Relaxed surfaces of Ga2MgSiN4 (Pmn21)

Miller indices refer to the conventional cell with roughly a = 6.4 Å, b = 5.4 Å, c = 5.1 Å. A slab's termination, or an adsorbate's site, needn't be the most stable one. Unless it was free, the lattice is the bulk crystal's, which may come from another functional.

A (110) slab (12 Ga, 6 Mg, 24 N and 6 Si atoms), relaxed in r2SCAN+rVV10:
48
Lattice="5.0819 0 0 0 8.3538 0 0 0 25.9266" pbc="T T F"
Mg 2.516 1.788 7.169
N 0.523 1.95 7.244
N 3.169 8.32 7.609
Ga 4.975 0.266 7.708
N 0.618 4.649 8.27
Ga 2.442 4.727 8.441
Si 0.026 3.035 8.476
N 3.339 3.091 8.56
N 0.801 7.652 9.058
Si 2.549 7.736 9.08
Ga 0.004 5.966 9.507
N 3.152 6.124 9.456
N 0.585 2.473 10.073
Ga 2.531 2.311 10.204
N 3.021 0.438 10.44
Mg 0.044 0.537 10.57
Mg 2.576 5.371 11.327
N 0.477 5.445 11.379
Ga 0 3.549 11.565
N 3.134 3.414 11.695
Ga 2.54 8.275 12.26
N 0.603 8.122 12.387
Si 5.074 6.519 12.685
N 3.332 6.592 12.772
N 0.791 2.777 13.155
Si 2.533 2.85 13.242
N 3.144 1.246 13.54
Ga -0.001 1.094 13.667
N 0.594 5.954 14.232
Ga 2.541 5.82 14.362
N 3.018 3.924 14.548
Mg 0.035 3.998 14.6
Mg 2.585 0.477 15.356
N 0.48 0.577 15.487
Ga 5.072 7.058 15.723
N 3.126 6.896 15.853
Ga 2.545 3.403 16.419
N 0.611 3.245 16.471
Si 0.008 1.632 16.846
N 3.342 1.717 16.869
N 0.798 6.277 17.367
Ga 4.983 4.642 17.485
Si 2.567 6.334 17.45
N 3.159 4.72 17.657
Ga 2.434 0.749 18.219
N 0.628 1.049 18.317
N 3.064 7.419 18.682
Mg 5.057 7.581 18.758

A (010) slab (8 Ga, 4 Mg, 16 N and 4 Si atoms), relaxed in r2SCAN+rVV10:
32
Lattice="5.0819 0 0 0 6.3931 0 0 0 23.2468" pbc="T T F"
N 3.163 1.45 7.227
N 3.163 4.943 7.227
Ga 4.951 1.564 7.434
Ga 4.951 4.83 7.434
N 0.823 0 7.86
Si 2.593 0 7.911
Mg 2.569 3.197 7.977
N 0.518 3.197 8.204
N 3.015 0 9.677
Mg 0.038 0 9.868
Si 5.069 3.197 9.927
N 3.334 3.197 9.986
Ga 2.55 1.585 10.685
N 0.604 1.775 10.7
N 0.604 4.618 10.7
Ga 2.55 4.808 10.685
N 3.145 1.421 12.546
N 3.145 4.972 12.546
Ga 0.009 1.611 12.562
Ga 0.009 4.782 12.562
N 0.793 0 13.261
Si 2.528 0 13.32
Mg 2.579 3.197 13.379
N 0.474 3.197 13.57
N 3.059 0 15.043
Mg 0.028 0 15.27
Si 0.053 3.197 15.336
N 3.364 3.197 15.387
Ga 2.41 1.633 15.813
Ga 2.41 4.76 15.813
N 0.622 1.747 16.02
N 0.622 4.646 16.02

A (230) slab (28 Ga, 14 Mg, 56 N and 14 Si atoms), relaxed in r2SCAN+rVV10:
112
Lattice="5.0819 0 0 0 21.9885 0 0 0 26.8063" pbc="T T F"
N 3.184 0.43 7.242
Mg 2.526 2.293 7.168
N 0.538 2.442 7.276
Ga 4.982 0.701 7.382
N 0.828 21.457 8.509
Si 2.595 21.489 8.545
Si 0.032 3.284 8.68
Mg 2.514 10.474 8.749
N 3.167 19.887 8.681
N 3.346 3.325 8.772
N 0.622 4.909 8.79
N 3.169 8.609 8.858
N 0.523 10.62 8.863
Ga 4.958 19.902 8.914
Ga 2.446 4.948 8.977
Ga 4.974 8.88 9.01
N 3.018 0.365 10.097
N 0.592 2.438 10.143
Ga 2.538 2.235 10.232
N 0.802 7.69 10.163
Si 2.549 7.764 10.196
Mg 2.567 18.737 10.191
Mg 0.052 0.465 10.255
Ga 0.007 5.947 10.27
N 3.155 6.114 10.255
Si 0.025 11.458 10.27
N 0.612 13.088 10.334
N 3.336 11.5 10.363
N 3.15 16.829 10.404
N 0.513 18.833 10.395
Ga 2.436 13.129 10.508
Ga 4.945 17.042 10.523
N 3.021 8.551 11.732
N 0.582 10.626 11.746
N 0.797 15.895 11.667
Si 2.548 15.97 11.734
Ga 0.002 3.19 11.815
Ga 2.527 10.432 11.835
Ga 5.079 14.139 11.797
N 3.146 14.317 11.763
Ga 2.556 21.453 11.756
N 3.139 3.029 11.916
Mg 2.579 5.016 11.941
Mg 0.045 8.623 11.881
Si 5.066 19.665 11.903
N 0.604 21.283 11.867
N 0.48 5.086 12.006
N 3.329 19.689 11.955
N 0.794 2.104 13.213
N 3.144 0.524 13.286
Si 2.537 2.159 13.311
N 3.006 16.722 13.279
N 0.592 18.793 13.29
Ga 5.081 0.358 13.386
Ga 2.54 7.69 13.42
Ga 0.009 11.398 13.428
Mg 2.575 13.239 13.437
Mg 0.034 16.797 13.369
Ga 2.55 18.638 13.378
Si 5.078 5.889 13.495
N 0.603 7.524 13.52
N 3.133 11.244 13.517
N 0.466 13.315 13.528
N 3.335 5.944 13.594
N 3.021 2.962 14.801
Mg 0.038 3.032 14.866
N 0.598 5.019 14.891
N 3.145 8.754 14.939
N 0.788 10.347 14.852
Si 2.525 10.372 14.904
Mg 2.586 21.413 14.925
Ga 2.543 4.858 14.991
N 0.605 15.72 15.043
Ga 2.538 15.897 15.009
Ga 5.068 19.605 14.971
Ga 0.015 8.584 15.05
Si 0.007 14.066 15.072
N 3.338 14.142 15.139
N 3.123 19.411 15.06
N 0.48 21.485 15.075
Ga 2.404 12.994 16.283
Ga 4.977 16.907 16.298
N 3.054 11.203 16.412
N 0.609 13.208 16.403
N 0.795 18.537 16.443
Ga 2.548 2.101 16.537
N 3.153 16.949 16.472
Si 2.566 18.579 16.537
Si 0.008 0.284 16.61
N 3.343 0.358 16.643
N 0.614 1.934 16.551
Ga 5.079 5.813 16.574
Mg 2.593 7.583 16.551
Mg 0.026 11.299 16.615
N 3.133 5.61 16.663
N 0.477 7.683 16.709
Ga 4.987 3.1 17.83
Ga 2.434 21.157 17.797
Ga 2.417 10.134 17.893
N 3.064 19.417 17.943
N 0.628 21.428 17.948
N 3.163 3.139 18.016
N 0.805 4.723 18.034
Si 2.573 4.764 18.126
N 0.626 10.149 18.125
Mg 5.055 19.562 18.057
Si 0.054 8.547 18.261
N 3.369 8.58 18.297
Ga 2.441 7.347 19.424
N 3.079 5.606 19.53
Mg 5.067 5.755 19.638
N 0.643 7.618 19.565

A (120) slab (20 Ga, 10 Mg, 40 N and 10 Si atoms), relaxed in r2SCAN+rVV10:
80
Lattice="5.0819 0 0 0 13.8708 0 0 0 27.5133" pbc="T T F"
N 3.183 0.684 7.227
Ga 4.981 0.937 7.395
Mg 2.525 2.544 7.361
N 0.535 2.681 7.49
N 3.166 11.878 8.384
N 0.825 13.454 8.376
Si 2.593 13.485 8.418
Ga 4.958 11.861 8.611
Si 0.027 3.362 8.978
N 3.341 3.394 9.073
N 0.615 4.968 9.274
Ga 2.44 4.981 9.461
Mg 2.567 10.556 9.75
N 3.15 8.636 9.777
Ga 4.946 8.835 9.938
N 0.51 10.635 9.965
N 3.015 0.304 10.055
Mg 0.049 0.384 10.22
N 0.588 2.359 10.337
Ga 2.535 2.145 10.4
Ga 5.081 5.821 10.865
N 3.146 5.993 10.868
N 0.798 7.579 10.959
Si 2.55 7.641 11.011
N 3.331 11.322 11.615
Si 5.069 11.301 11.553
Ga 2.553 13.092 11.599
N 0.603 12.915 11.688
Ga 5.08 2.912 12.083
N 3.135 2.742 12.165
Mg 2.574 4.71 12.418
N 0.477 4.775 12.488
N 3.018 8.239 12.619
Mg 0.039 8.292 12.782
N 0.598 10.289 12.831
Ga 2.548 10.122 12.903
N 3.142 0.1 13.24
N 0.791 1.678 13.348
Ga 5.079 13.792 13.319
Si 2.533 1.719 13.45
Si 5.074 5.397 14.063
N 3.332 5.438 14.165
Ga 2.538 7.195 14.195
N 0.601 7.015 14.274
Ga 0.007 10.865 14.61
N 3.139 10.697 14.682
Mg 2.58 12.695 14.731
N 0.477 12.747 14.894
N 3.018 2.341 15.025
Mg 0.033 2.406 15.095
N 0.594 4.373 15.349
Ga 2.54 4.203 15.43
N 3.144 8.071 15.825
Ga 0.012 7.894 15.915
N 0.79 9.665 15.899
Si 2.528 9.686 15.96
Si 0.009 13.346 16.502
N 0.605 1.123 16.646
Ga 2.54 1.294 16.648
N 3.339 13.408 16.554
Ga 5.076 4.971 17.113
N 3.129 4.757 17.176
Mg 2.59 6.732 17.293
N 0.474 6.811 17.458
N 3.051 10.351 17.548
Ga 2.405 12.151 17.575
N 0.609 12.35 17.736
Mg 0.026 10.43 17.763
Ga 4.981 2.135 18.052
N 3.156 2.148 18.239
N 0.8 3.722 18.44
Si 2.568 3.754 18.536
Ga 2.417 9.126 18.902
Si 0.052 7.502 19.095
N 3.366 7.532 19.137
N 0.625 9.108 19.129
N 3.076 4.435 20.023
Ga 2.44 6.179 20.118
Mg 5.066 4.572 20.153
N 0.642 6.431 20.286
